Relaxed structures from a DFT study of S substituting for Si at the coincidence interface of B20 CoSi(001) with Ta-terminated WC-type TaN(0001)

They can include metastable forms and reference structures, such as a clean host or a free molecule. Learned potentials proposed many of the starting structures, and made any amorphous part.

A periodic cell (Co80N63SSi79Ta84), relaxed in r2SCAN with the first 74 atoms held:
307
Lattice="8.7644 0 0 -4.3822 17.5288 0 -0.3116 -1.0505 22.454" pbc="T T T"
Co 3.882 3.992 0.503
Co -0.502 4.121 0.508
Co 3.947 8.681 0.545
Co -0.561 8.758 0.528
Si 7.466 1.862 0.631
Si 3.067 6.29 0.577
Si -1.336 6.476 0.585
Si 2.982 1.716 0.663
Si 3.086 10.933 0.671
Si -1.466 11.014 0.71
Co -0.606 13.179 0.732
Co -0.593 17.106 0.742
Co 4.016 17.264 0.721
Co 4.055 13.082 0.756
Si 3.081 15.164 0.82
Si 1.692 13.062 0.906
Si -1.637 15.138 0.925
Si 1.684 17.248 0.906
Si 1.688 8.6 0.998
Si 1.69 4.043 1.128
Si 6.053 4.155 1.085
Co 0.833 6.434 1.306
Co 5.19 6.435 1.349
Si 6.054 8.641 1.275
Co 0.816 10.894 1.315
Co 5.2 1.917 1.366
Co 0.803 1.946 1.489
Co 0.853 15.151 1.524
Si -2.711 17.23 1.525
Co 5.17 10.843 1.577
Si -2.705 12.961 1.594
Co -3.662 15.147 1.78
N -0.018 4.941 19.437
N -0.019 -0.039 19.543
N 2.909 -0.026 19.532
N 5.828 0.007 19.532
N 7.292 2.448 19.5
N 1.429 2.474 19.473
N 4.379 2.505 19.486
N 2.913 4.954 19.464
N 5.825 4.983 19.461
N -1.473 7.415 19.494
N 1.437 7.44 19.463
N 4.38 7.473 19.518
N 0.001 9.927 19.483
N 2.921 9.933 19.542
N -2.922 9.959 19.544
N -1.463 12.439 19.6
N 1.44 12.474 19.552
N 4.381 12.469 19.633
N -2.93 14.991 19.624
N 0.008 15.025 19.561
N 2.909 14.967 19.618
Ta -1.467 4.138 20.834
Ta 2.89 1.722 20.862
Ta 2.886 6.648 20.875
Ta -1.422 9.074 20.869
Ta 4.372 -0.806 21.004
Ta 7.263 -0.847 20.96
Ta 0.023 1.628 21.005
Ta 5.803 1.726 21.044
Ta 1.437 4.118 21.017
Ta 4.364 4.226 20.956
Ta 0.008 6.552 20.969
Ta 5.821 6.644 21.05
Ta 1.441 9.048 21.025
Ta 4.381 9.159 21.033
Ta 0.008 11.543 21.02
Ta 2.894 11.606 20.99
Ta -1.439 14.159 20.99
Ta 1.46 -0.855 21.132
Ta 1.414 14.095 21.057
Ta -2.907 11.592 21.153
Ta 4.412 14.145 21.185
Co -1.405 5.446 2.62
Co 2.987 5.408 2.65
Co 7.337 1.013 2.74
Si -0.535 3.288 2.738
Si 3.882 3.252 2.736
Si -0.5 7.738 2.706
Si 3.85 7.716 2.713
Co -1.395 9.904 2.742
Co 2.941 9.855 2.702
Co 3.014 1.028 2.825
Si -0.475 12.126 2.86
Si 3.823 12.104 2.901
Co 2.934 14.186 2.885
Si -0.488 16.413 2.947
Co -1.395 14.232 2.98
Si 3.797 16.459 2.967
Si 0.843 5.503 3.463
Si 5.235 5.498 3.478
Si 0.832 9.922 3.516
Si 0.826 1.107 3.645
Si 5.239 1.084 3.59
Co 1.73 3.244 3.609
Co 6.106 3.239 3.589
Co 1.714 7.665 3.575
Co 6.11 7.665 3.573
Si 5.221 9.901 3.62
Si 0.842 14.263 3.708
Co -2.664 12.04 3.776
Co 1.701 12.042 3.756
Si -3.559 14.268 3.824
Co -2.664 16.404 3.831
Co 1.707 16.39 3.807
Co -0.48 4.204 4.845
Co 3.926 4.192 4.847
Si -1.345 6.342 4.882
Si 3.03 6.336 4.86
Co -0.489 8.589 4.869
Co 3.892 8.576 4.876
Co 3.917 -0.179 5.045
Co 8.276 -0.177 5.047
Si 3.032 1.953 4.987
Si 7.408 1.958 4.984
Si -1.348 10.724 5.018
Si 3.02 10.713 5.004
Co 3.883 12.947 5.064
Co -0.488 12.959 5.067
Si 3.015 15.102 5.143
Si -1.352 15.111 5.16
Si 1.644 4.171 5.699
Si 6.065 4.151 5.719
Co 5.175 6.405 5.74
Si 6.046 8.537 5.75
Si 1.645 8.553 5.721
Co 0.776 2.03 5.847
Co 5.196 2.009 5.839
Co 0.774 6.416 5.754
Co 0.765 10.784 5.849
Si 1.639 -0.212 5.912
Si 6.044 -0.231 5.91
Co 5.15 10.781 5.899
Si -2.723 12.911 5.941
Si 1.651 12.918 5.907
Co -3.614 15.171 6.019
Co 0.783 15.159 5.995
Co -1.388 5.482 7.025
Co 2.97 5.485 6.983
Si 3.865 3.341 7.062
Si 3.853 7.731 7.088
Co -1.436 9.84 7.12
Co 2.942 9.854 7.116
Co 2.964 1.126 7.157
Co 7.365 1.126 7.158
Si -0.524 3.365 7.203
Si -0.563 7.708 7.157
Si -0.555 12.089 7.3
Si 3.849 12.099 7.304
Co -1.432 14.247 7.292
Co 2.956 14.239 7.269
Si -0.532 16.5 7.305
Si 3.843 16.516 7.373
Si 5.272 5.557 7.846
Co 1.7 3.367 7.936
Si 0.792 5.55 7.898
Si 0.754 9.924 7.925
Si 0.788 1.229 8.047
Si 5.245 1.207 8.018
Co 6.156 3.305 8.03
Co 1.661 7.719 7.963
Co 6.095 7.652 8.016
Si 5.229 9.898 8.009
Co 1.677 12.031 8.109
Si -3.57 14.327 8.145
Si 0.826 14.301 8.13
Co -2.663 12.018 8.189
Co -2.686 16.507 8.166
Co 1.73 16.455 8.187
Co 3.967 4.269 9.082
Si 3.046 6.342 9.162
Co 3.836 8.615 9.235
Co 3.897 -0.047 9.367
Si 3.027 2.101 9.35
Co -0.483 4.352 9.441
Co -0.512 8.598 9.356
Si 3.053 10.79 9.507
Co -0.511 13.007 9.483
Co 3.874 13.027 9.485
Co 8.249 -0.006 9.552
Si -1.371 15.239 9.633
Si -1.371 10.771 9.825
Si 2.995 15.168 9.826
Si 7.391 2.181 9.915
Si -1.376 6.453 9.875
Si 1.947 4.359 9.976
S 1.738 8.551 10.018
Si 6.005 4.387 10.058
Co 4.991 6.442 10.085
Co 0.977 6.484 10.098
Si 5.956 8.496 10.134
Si 5.99 -0.02 10.217
Si 1.719 0.101 10.187
Co 5.068 2.237 10.156
Co 0.919 2.313 10.174
Co 0.857 10.604 10.178
Si 1.632 12.844 10.233
Si -2.751 13.017 10.249
Co 5.161 10.694 10.269
Co 0.751 15.217 10.317
Co -3.537 15.307 10.335
Ta 4.346 4.128 12.132
Ta 2.908 1.575 12.171
Ta 2.91 6.543 12.152
Ta 4.35 9.101 12.239
Ta -1.443 9.191 12.232
Ta 2.927 11.596 12.221
Ta -1.441 14.152 12.243
Ta -0.02 1.493 12.277
Ta 5.847 1.569 12.344
Ta 7.307 4.017 12.26
Ta 1.375 4.092 12.321
Ta -0.06 6.58 12.303
Ta 5.88 6.602 12.29
Ta 1.49 9.128 12.313
Ta 0.028 11.693 12.293
Ta 4.36 14.06 12.325
Ta 2.932 16.552 12.276
Ta -0.005 16.661 12.29
Ta -2.921 11.639 12.43
Ta 1.487 14.151 12.42
Ta -2.955 16.576 12.442
N 1.445 2.394 13.713
N 4.361 2.431 13.689
N 2.903 4.943 13.682
N 5.825 4.917 13.692
N 1.443 7.429 13.72
N 4.381 7.439 13.706
N -1.469 7.481 13.74
N 2.925 9.947 13.74
N 0.005 9.985 13.748
N -0.007 -0.113 13.826
N 2.91 -0.074 13.775
N 5.832 -0.104 13.778
N 7.302 2.412 13.77
N -0.038 4.948 13.764
N 5.838 9.939 13.758
N 1.461 12.445 13.798
N 4.389 12.434 13.831
N -1.456 12.48 13.799
N -2.925 14.911 13.808
N 2.938 14.936 13.834
N -0.008 14.969 13.785
Ta 4.366 4.106 15.119
Ta 2.912 6.614 15.127
Ta -0.011 1.593 15.191
Ta 2.911 1.602 15.153
Ta 5.828 1.595 15.189
Ta 1.446 4.103 15.156
Ta 7.286 4.102 15.159
Ta -0.013 6.622 15.168
Ta 5.83 6.615 15.157
Ta -1.464 9.126 15.173
Ta 1.456 9.121 15.182
Ta 4.378 9.114 15.176
Ta 0.001 11.63 15.216
Ta 2.921 11.62 15.214
Ta -1.46 14.124 15.23
Ta -0.009 16.628 15.212
Ta 2.914 16.619 15.226
Ta -2.921 11.622 15.252
Ta 1.458 14.121 15.254
Ta 4.381 14.114 15.259
Ta -2.926 16.616 15.251
N 1.448 2.443 16.612
N 4.368 2.45 16.603
N 7.291 2.436 16.622
N -0.01 4.944 16.599
N 2.909 4.948 16.582
N 5.823 4.95 16.59
N -1.476 7.451 16.61
N 1.454 7.452 16.602
N 4.373 7.454 16.606
N -0.001 9.956 16.635
N 2.92 9.955 16.643
N -0.01 -0.069 16.671
N 2.912 -0.061 16.655
N 5.833 -0.061 16.658
N 5.834 9.954 16.652
N -1.465 12.463 16.689
N 1.46 12.457 16.679
N 4.378 12.458 16.703
N -2.928 14.955 16.707
N -0.008 14.966 16.684
N 2.921 14.958 16.701
Ta 2.909 1.623 18.049
Ta -1.479 4.12 18.028
Ta 1.448 4.123 18.048
Ta 4.369 4.13 18.036
Ta -0.012 6.617 18.046
Ta 2.912 6.622 18.031
Ta -0.015 1.614 18.08
Ta 5.828 1.625 18.082
Ta 5.828 6.626 18.062
Ta -1.47 9.119 18.062
Ta 1.457 9.122 18.079
Ta 4.377 9.127 18.095
Ta -0.004 11.626 18.113
Ta 2.919 11.627 18.124
Ta -1.465 14.135 18.146
Ta 1.455 14.137 18.143
Ta -2.933 16.641 18.146
Ta 2.911 16.641 18.119
Ta -0.009 16.654 18.111
Ta -2.927 11.631 18.158
Ta 4.377 14.133 18.184

A periodic cell (Co80N63SSi79Ta84), relaxed in r2SCAN with the first 74 atoms held:
307
Lattice="8.7644 0 0 -4.3822 17.5288 0 -0.3116 -1.0505 22.454" pbc="T T T"
Co 3.882 3.992 0.503
Co -0.502 4.121 0.508
Co 3.947 8.681 0.545
Co -0.561 8.758 0.528
Si 7.466 1.862 0.631
Si 3.067 6.29 0.577
Si -1.336 6.476 0.585
Si 2.982 1.716 0.663
Si 3.086 10.933 0.671
Si -1.466 11.014 0.71
Co -0.606 13.179 0.732
Co -0.593 17.106 0.742
Co 4.016 17.264 0.721
Co 4.055 13.082 0.756
Si 3.081 15.164 0.82
Si 1.692 13.062 0.906
Si -1.637 15.138 0.925
Si 1.684 17.248 0.906
Si 1.688 8.6 0.998
Si 1.69 4.043 1.128
Si 6.053 4.155 1.085
Co 0.833 6.434 1.306
Co 5.19 6.435 1.349
Si 6.054 8.641 1.275
Co 0.816 10.894 1.315
Co 5.2 1.917 1.366
Co 0.803 1.946 1.489
Co 0.853 15.151 1.524
Si -2.711 17.23 1.525
Co 5.17 10.843 1.577
Si -2.705 12.961 1.594
Co -3.662 15.147 1.78
N -0.018 4.941 19.437
N -0.019 -0.039 19.543
N 2.909 -0.026 19.532
N 5.828 0.007 19.532
N 7.292 2.448 19.5
N 1.429 2.474 19.473
N 4.379 2.505 19.486
N 2.913 4.954 19.464
N 5.825 4.983 19.461
N -1.473 7.415 19.494
N 1.437 7.44 19.463
N 4.38 7.473 19.518
N 0.001 9.927 19.483
N 2.921 9.933 19.542
N -2.922 9.959 19.544
N -1.463 12.439 19.6
N 1.44 12.474 19.552
N 4.381 12.469 19.633
N -2.93 14.991 19.624
N 0.008 15.025 19.561
N 2.909 14.967 19.618
Ta -1.467 4.138 20.834
Ta 2.89 1.722 20.862
Ta 2.886 6.648 20.875
Ta -1.422 9.074 20.869
Ta 4.372 -0.806 21.004
Ta 7.263 -0.847 20.96
Ta 0.023 1.628 21.005
Ta 5.803 1.726 21.044
Ta 1.437 4.118 21.017
Ta 4.364 4.226 20.956
Ta 0.008 6.552 20.969
Ta 5.821 6.644 21.05
Ta 1.441 9.048 21.025
Ta 4.381 9.159 21.033
Ta 0.008 11.543 21.02
Ta 2.894 11.606 20.99
Ta -1.439 14.159 20.99
Ta 1.46 -0.855 21.132
Ta 1.414 14.095 21.057
Ta -2.907 11.592 21.153
Ta 4.412 14.145 21.185
Co -1.403 5.436 2.61
Co 2.989 5.397 2.641
Co 7.337 0.995 2.731
Si 3.882 3.238 2.727
Si -0.536 3.275 2.728
Si -0.493 7.733 2.704
Si 3.853 7.707 2.713
Co 2.942 9.845 2.701
Co -1.388 9.895 2.743
Co 3.019 1.011 2.819
Si -0.469 12.108 2.866
Si 3.821 12.085 2.91
Co 2.936 14.166 2.883
Si -0.486 16.393 2.944
Co -1.389 14.213 2.98
Si 3.795 16.44 2.966
Si 0.848 5.486 3.451
Si 5.238 5.481 3.469
Si 0.838 9.902 3.526
Si 0.827 1.081 3.636
Si 5.241 1.055 3.58
Co 1.736 3.219 3.598
Co 6.109 3.213 3.571
Co 1.721 7.65 3.572
Co 6.117 7.656 3.563
Si 5.226 9.886 3.622
Si 0.846 14.229 3.71
Co -2.655 12.016 3.782
Co 1.704 12.008 3.778
Si -3.559 14.239 3.822
Co -2.659 16.373 3.827
Co 1.71 16.355 3.805
Co -0.466 4.169 4.82
Co 3.928 4.16 4.83
Si -1.335 6.321 4.852
Si 3.035 6.308 4.856
Co -0.476 8.568 4.873
Co 3.901 8.553 4.872
Co 3.925 -0.218 5.039
Co 8.28 -0.214 5.042
Si 3.037 1.919 4.973
Si 7.412 1.924 4.968
Si -1.333 10.693 5.038
Si 3.022 10.678 5.03
Co -0.473 12.921 5.079
Co 3.888 12.912 5.076
Si 3.018 15.06 5.148
Si -1.346 15.069 5.16
Si 1.655 4.132 5.685
Si 6.062 4.111 5.69
Co 0.783 6.369 5.722
Co 5.181 6.367 5.709
Si 1.654 8.504 5.738
Si 6.058 8.508 5.747
Co 0.778 1.983 5.828
Co 5.204 1.964 5.822
Si 1.639 -0.26 5.901
Co 0.775 10.727 5.907
Co 5.161 10.747 5.902
Si -2.719 12.871 5.947
Si 1.659 12.86 5.936
Si 1.668 17.248 5.902
Co -3.609 15.124 6.021
Co 0.793 15.105 6
Co -1.376 5.429 6.937
Si 3.879 3.301 7.037
Co 2.99 5.438 6.972
Co 2.971 1.071 7.125
Co 7.374 1.074 7.138
Si 3.866 7.673 7.08
Co -1.397 9.793 7.148
Co 2.951 9.792 7.135
Si -0.519 3.322 7.174
Si -0.552 7.636 7.174
Si -0.531 12.028 7.326
Si 3.845 12.031 7.332
Co -1.423 14.191 7.292
Co 2.965 14.185 7.282
Si -0.527 16.444 7.286
Si 3.85 16.466 7.37
Si 5.325 5.519 7.835
Co 1.709 3.295 7.894
Si 0.795 5.468 7.861
Co 1.687 7.6 7.934
Co 6.075 7.642 7.942
Si 5.25 1.143 7.987
Si 0.788 1.169 8.026
Co 6.171 3.238 8
Si 0.801 9.797 8.024
Si 5.242 9.86 7.997
Si 0.84 14.245 8.137
Co -2.682 16.455 8.15
Co 1.699 11.943 8.154
Co -2.659 11.981 8.192
Si -3.572 14.271 8.152
Co 1.742 16.402 8.18
Co 3.999 4.213 9.053
Si 3.073 6.304 9.203
Co 3.924 8.541 9.226
Co 3.896 -0.113 9.331
Si 3.016 2.023 9.293
Co -0.518 4.263 9.444
Co -0.52 8.473 9.41
Co -0.496 12.961 9.487
Co 3.866 12.954 9.511
Co 8.257 -0.065 9.559
Si 3.019 10.615 9.621
Si -1.367 15.187 9.608
Si -1.351 10.7 9.742
Si 2.999 15.119 9.839
Si 7.386 2.106 9.923
Si 2.005 4.233 9.951
Co 5.029 2.125 10.116
Co 0.922 2.25 10.141
Si 5.983 4.203 10.05
Co 1.003 6.231 10.068
Co 5.068 6.366 10.059
Si 1.821 8.351 10.073
Si 5.999 8.465 10.104
Si 5.986 -0.059 10.204
Si 1.743 0.054 10.171
S -1.198 6.264 10.215
Si 1.631 12.797 10.246
Si -2.735 12.985 10.248
Co 0.833 10.505 10.283
Co 5.191 10.667 10.28
Co 0.748 15.197 10.312
Co -3.527 15.273 10.33
Ta 4.348 4.156 12.11
Ta 2.884 6.641 12.14
Ta 2.902 1.595 12.156
Ta 4.328 9.141 12.228
Ta -1.456 9.254 12.23
Ta -1.454 14.17 12.246
Ta -0.019 1.528 12.278
Ta 5.849 1.596 12.326
Ta 1.397 4.133 12.303
Ta 7.322 4.05 12.27
Ta -0.052 6.651 12.332
Ta 5.874 6.671 12.301
Ta 2.924 11.63 12.252
Ta 0.001 11.745 12.309
Ta 4.355 14.077 12.33
Ta 2.928 16.569 12.279
Ta -0.012 16.682 12.278
Ta 1.451 9.213 12.394
Ta -2.943 11.663 12.441
Ta 1.481 14.172 12.417
Ta -2.969 16.594 12.438
N 1.445 2.422 13.704
N 4.363 2.456 13.673
N 2.907 4.975 13.666
N 5.828 4.951 13.682
N 1.451 7.475 13.741
N 4.378 7.471 13.707
N -0.014 -0.09 13.823
N 2.906 -0.053 13.765
N 5.828 -0.081 13.768
N 7.305 2.444 13.763
N -0.033 4.987 13.758
N -1.475 7.515 13.753
N -0.022 10.019 13.777
N 2.924 9.982 13.775
N 5.827 9.967 13.769
N -1.466 12.504 13.813
N 1.45 12.468 13.808
N 4.38 12.46 13.848
N -2.931 14.933 13.809
N -0.014 14.991 13.781
N 2.931 14.956 13.837
Ta 2.91 1.622 15.144
Ta 1.448 4.124 15.148
Ta 4.367 4.126 15.109
Ta 2.913 6.632 15.13
Ta -0.011 1.614 15.188
Ta 5.827 1.616 15.181
Ta 7.287 4.124 15.158
Ta -0.012 6.643 15.178
Ta 5.828 6.634 15.159
Ta -1.473 9.148 15.185
Ta 1.451 9.141 15.206
Ta 4.374 9.136 15.185
Ta 2.914 11.642 15.228
Ta -0.01 11.652 15.228
Ta -1.467 14.146 15.234
Ta -2.929 16.636 15.248
Ta -0.013 16.648 15.206
Ta 2.91 16.639 15.224
Ta -2.928 11.643 15.261
Ta 1.452 14.142 15.256
Ta 4.375 14.135 15.264
N 7.29 2.45 16.618
N 1.449 2.458 16.606
N 4.368 2.464 16.596
N -0.009 4.958 16.598
N 2.911 4.961 16.579
N 5.822 4.963 16.588
N -1.478 7.464 16.615
N 1.453 7.464 16.612
N 4.371 7.467 16.609
N -0.008 9.973 16.647
N -0.012 -0.054 16.669
N 2.911 -0.046 16.65
N 5.83 -0.046 16.654
N 2.918 9.97 16.655
N 5.829 9.969 16.66
N -1.47 12.479 16.695
N 1.455 12.473 16.686
N 4.374 12.474 16.71
N -2.931 14.971 16.708
N -0.011 14.982 16.684
N 2.917 14.973 16.702
Ta 2.909 1.63 18.046
Ta -1.479 4.126 18.026
Ta 1.448 4.129 18.046
Ta 4.369 4.136 18.033
Ta -0.012 6.623 18.05
Ta 2.912 6.628 18.033
Ta -0.015 1.621 18.078
Ta 5.827 1.632 18.079
Ta 5.827 6.632 18.064
Ta -1.472 9.126 18.067
Ta 1.456 9.129 18.087
Ta 4.376 9.134 18.099
Ta -0.007 11.635 18.119
Ta 2.917 11.635 18.129
Ta -1.467 14.145 18.147
Ta 1.453 14.146 18.145
Ta -2.933 16.65 18.145
Ta 2.909 16.65 18.118
Ta -0.011 16.663 18.109
Ta -2.93 11.639 18.163
Ta 4.375 14.142 18.186

A periodic cell (Co80N63SSi79Ta84), relaxed in r2SCAN with the first 74 atoms held:
307
Lattice="8.7644 0 0 -4.3822 17.5288 0 -0.3116 -1.0505 22.454" pbc="T T T"
Co 3.882 3.992 0.503
Co -0.502 4.121 0.508
Co 3.947 8.681 0.545
Co -0.561 8.758 0.528
Si 7.466 1.862 0.631
Si 3.067 6.29 0.577
Si -1.336 6.476 0.585
Si 2.982 1.716 0.663
Si 3.086 10.933 0.671
Si -1.466 11.014 0.71
Co -0.606 13.179 0.732
Co -0.593 17.106 0.742
Co 4.016 17.264 0.721
Co 4.055 13.082 0.756
Si 3.081 15.164 0.82
Si 1.692 13.062 0.906
Si -1.637 15.138 0.925
Si 1.684 17.248 0.906
Si 1.688 8.6 0.998
Si 1.69 4.043 1.128
Si 6.053 4.155 1.085
Co 0.833 6.434 1.306
Co 5.19 6.435 1.349
Si 6.054 8.641 1.275
Co 0.816 10.894 1.315
Co 5.2 1.917 1.366
Co 0.803 1.946 1.489
Co 0.853 15.151 1.524
Si -2.711 17.23 1.525
Co 5.17 10.843 1.577
Si -2.705 12.961 1.594
Co -3.662 15.147 1.78
N -0.018 4.941 19.437
N -0.019 -0.039 19.543
N 2.909 -0.026 19.532
N 5.828 0.007 19.532
N 7.292 2.448 19.5
N 1.429 2.474 19.473
N 4.379 2.505 19.486
N 2.913 4.954 19.464
N 5.825 4.983 19.461
N -1.473 7.415 19.494
N 1.437 7.44 19.463
N 4.38 7.473 19.518
N 0.001 9.927 19.483
N 2.921 9.933 19.542
N -2.922 9.959 19.544
N -1.463 12.439 19.6
N 1.44 12.474 19.552
N 4.381 12.469 19.633
N -2.93 14.991 19.624
N 0.008 15.025 19.561
N 2.909 14.967 19.618
Ta -1.467 4.138 20.834
Ta 2.89 1.722 20.862
Ta 2.886 6.648 20.875
Ta -1.422 9.074 20.869
Ta 4.372 -0.806 21.004
Ta 7.263 -0.847 20.96
Ta 0.023 1.628 21.005
Ta 5.803 1.726 21.044
Ta 1.437 4.118 21.017
Ta 4.364 4.226 20.956
Ta 0.008 6.552 20.969
Ta 5.821 6.644 21.05
Ta 1.441 9.048 21.025
Ta 4.381 9.159 21.033
Ta 0.008 11.543 21.02
Ta 2.894 11.606 20.99
Ta -1.439 14.159 20.99
Ta 1.46 -0.855 21.132
Ta 1.414 14.095 21.057
Ta -2.907 11.592 21.153
Ta 4.412 14.145 21.185
Co -1.399 5.441 2.615
Co 2.994 5.403 2.645
Co 7.339 0.999 2.733
Si 3.885 3.244 2.73
Si -0.532 3.281 2.731
Si -0.49 7.737 2.708
Si 3.86 7.714 2.717
Co 2.95 9.85 2.708
Co -1.383 9.9 2.747
Co 3.02 1.014 2.82
Si -0.464 12.112 2.872
Si 3.827 12.089 2.918
Co 2.94 14.168 2.889
Si -0.486 16.395 2.946
Co -1.387 14.213 2.985
Si 3.798 16.443 2.967
Si 0.85 5.492 3.457
Si 5.243 5.488 3.471
Si 0.845 9.911 3.531
Si 0.83 1.086 3.635
Si 5.242 1.062 3.58
Co 1.737 3.228 3.596
Co 6.112 3.223 3.575
Co 1.727 7.658 3.579
Co 6.123 7.658 3.575
Si 5.236 9.892 3.629
Si 0.849 14.235 3.714
Co -2.65 12.02 3.795
Co 1.71 12.016 3.794
Si -3.556 14.242 3.829
Co -2.658 16.375 3.831
Co 1.713 16.361 3.806
Co -0.472 4.181 4.833
Co 3.935 4.172 4.834
Si -1.329 6.328 4.873
Si 3.044 6.319 4.856
Co -0.467 8.578 4.881
Co 3.917 8.561 4.887
Co 3.923 -0.209 5.04
Co 8.284 -0.206 5.04
Si 3.037 1.929 4.972
Si 7.414 1.931 4.964
Si 3.039 10.69 5.04
Si -1.319 10.705 5.052
Co -0.465 12.931 5.097
Co 3.896 12.918 5.094
Si -1.346 15.077 5.168
Si 3.022 15.069 5.155
Si 1.654 4.14 5.683
Si 6.072 4.125 5.699
Co 0.787 6.38 5.731
Co 5.199 6.381 5.726
Si 1.668 8.519 5.738
Co 0.782 1.992 5.825
Co 5.203 1.98 5.816
Si 6.079 8.514 5.767
Si 6.05 -0.26 5.895
Si 1.643 -0.25 5.904
Co 0.796 10.75 5.927
Co 5.174 10.751 5.929
Si -2.707 12.879 5.967
Si 1.669 12.881 5.956
Co -3.611 15.13 6.035
Co 0.795 15.125 6.001
Si 3.872 3.31 7.039
Co -1.378 5.447 7.002
Co 2.983 5.449 6.966
Co 2.964 1.095 7.13
Co 7.375 1.089 7.133
Si 3.882 7.673 7.082
Si -0.524 3.32 7.162
Si -0.517 7.665 7.176
Co -1.377 9.795 7.165
Co 2.982 9.801 7.15
Si -0.506 12.052 7.349
Co -1.408 14.209 7.312
Co 2.963 14.202 7.31
Si -0.525 16.474 7.291
Si 3.864 12.055 7.366
Si 3.858 16.49 7.372
Si 5.284 5.515 7.827
Co 1.708 3.307 7.899
Si 0.806 5.484 7.869
Co 1.69 7.62 7.933
Si 0.789 1.189 8.034
Si 5.251 1.178 7.988
Co 6.153 3.258 7.987
Co 6.158 7.585 8.031
Si 0.827 9.814 8.022
Si 5.286 9.853 8.02
Si 0.833 14.324 8.143
Co -2.617 11.983 8.214
Co 1.707 11.986 8.233
Si -3.562 14.28 8.168
Co -2.676 16.476 8.156
Co 1.746 16.462 8.176
Co 3.977 4.232 9.059
Si 3.038 6.307 9.195
Co 3.963 8.504 9.207
Co 3.893 -0.049 9.326
Si 3.025 2.066 9.323
Co -0.511 4.251 9.348
Co -0.46 8.521 9.448
Si 3.089 10.538 9.517
Co 3.87 13.009 9.549
Co 8.262 -0.041 9.565
Co -0.402 12.991 9.554
Si -1.352 15.228 9.627
Si -1.359 6.347 9.844
Si -1.337 10.687 9.771
Si 3.008 15.189 9.837
Si 7.391 2.142 9.925
Si 1.96 4.273 9.942
Si 6.009 4.307 10.025
Co 5.059 2.201 10.133
Co 0.941 6.269 10.079
Co 5.028 6.358 10.076
Si 1.857 8.34 10.089
Si 5.99 -0.001 10.209
Si 1.744 0.078 10.178
Co 0.919 2.276 10.156
Si 6.012 8.419 10.159
Si -2.716 12.995 10.246
Co 0.916 10.511 10.272
Co 5.192 10.655 10.288
Co -3.513 15.283 10.331
Co 0.744 15.355 10.294
S 1.57 12.573 10.388
Ta 4.345 4.15 12.113
Ta 2.892 6.61 12.134
Ta 2.905 1.595 12.162
Ta 7.32 4.047 12.241
Ta 4.315 9.129 12.226
Ta -1.464 9.23 12.247
Ta 2.941 11.602 12.238
Ta -1.461 14.166 12.249
Ta -0.019 1.52 12.275
Ta 5.848 1.588 12.338
Ta 1.396 4.134 12.306
Ta -0.052 6.648 12.279
Ta 5.871 6.641 12.293
Ta -0.034 11.723 12.332
Ta 1.486 14.141 12.331
Ta 4.361 14.084 12.329
Ta 2.926 16.57 12.279
Ta -0.009 16.673 12.283
Ta 1.433 9.207 12.399
Ta -2.95 11.653 12.436
Ta -2.961 16.595 12.44
N 1.444 2.417 13.703
N 4.361 2.45 13.679
N 5.826 4.941 13.676
N -0.038 4.985 13.739
N 2.905 4.966 13.666
N -1.48 7.507 13.741
N 1.44 7.465 13.721
N 4.369 7.466 13.704
N -0.015 -0.096 13.822
N 2.904 -0.058 13.77
N 5.828 -0.086 13.772
N 7.304 2.439 13.757
N -0.031 10.011 13.787
N 2.917 9.976 13.771
N 5.818 9.958 13.766
N -1.477 12.495 13.815
N 1.441 12.46 13.791
N 4.373 12.452 13.841
N -2.932 14.93 13.81
N 2.92 14.945 13.81
N -0.002 14.982 13.759
Ta 2.908 1.617 15.146
Ta 1.444 4.12 15.144
Ta 4.365 4.122 15.109
Ta 7.286 4.12 15.147
Ta 2.908 6.63 15.124
Ta -0.013 1.609 15.186
Ta 5.827 1.611 15.183
Ta -0.018 6.638 15.161
Ta 5.824 6.63 15.154
Ta -1.479 9.14 15.185
Ta 1.446 9.135 15.204
Ta 4.367 9.13 15.183
Ta -0.014 11.647 15.229
Ta 2.909 11.638 15.222
Ta -1.467 14.142 15.23
Ta 1.45 14.136 15.232
Ta -2.931 16.631 15.248
Ta -0.011 16.64 15.204
Ta 2.908 16.632 15.219
Ta -2.934 11.638 15.26
Ta 4.371 14.129 15.256
N 2.91 -0.05 16.65
N 7.289 2.448 16.615
N 1.447 2.455 16.605
N 4.367 2.461 16.597
N -0.012 4.956 16.592
N 2.908 4.958 16.576
N 5.822 4.96 16.584
N -1.48 7.459 16.611
N 1.449 7.46 16.606
N 4.368 7.463 16.606
N -0.011 9.968 16.646
N -0.013 -0.058 16.668
N 5.83 -0.051 16.653
N 2.914 9.967 16.652
N 5.825 9.965 16.659
N -1.474 12.476 16.694
N 1.452 12.472 16.679
N 4.37 12.471 16.707
N -2.933 14.967 16.705
N -0.01 14.976 16.678
N 2.913 14.967 16.694
Ta 2.908 1.628 18.046
Ta -1.48 4.125 18.023
Ta 1.447 4.128 18.044
Ta 4.368 4.135 18.032
Ta -0.014 6.62 18.045
Ta 2.91 6.625 18.031
Ta -0.016 1.619 18.077
Ta 5.827 1.63 18.079
Ta 5.825 6.63 18.062
Ta -1.474 9.124 18.066
Ta 1.454 9.127 18.085
Ta 4.374 9.132 18.098
Ta -0.008 11.634 18.118
Ta 2.915 11.634 18.127
Ta -1.467 14.143 18.145
Ta 1.451 14.144 18.139
Ta -2.934 16.648 18.144
Ta 2.908 16.647 18.115
Ta -0.011 16.66 18.107
Ta -2.931 11.637 18.162
Ta 4.374 14.14 18.183
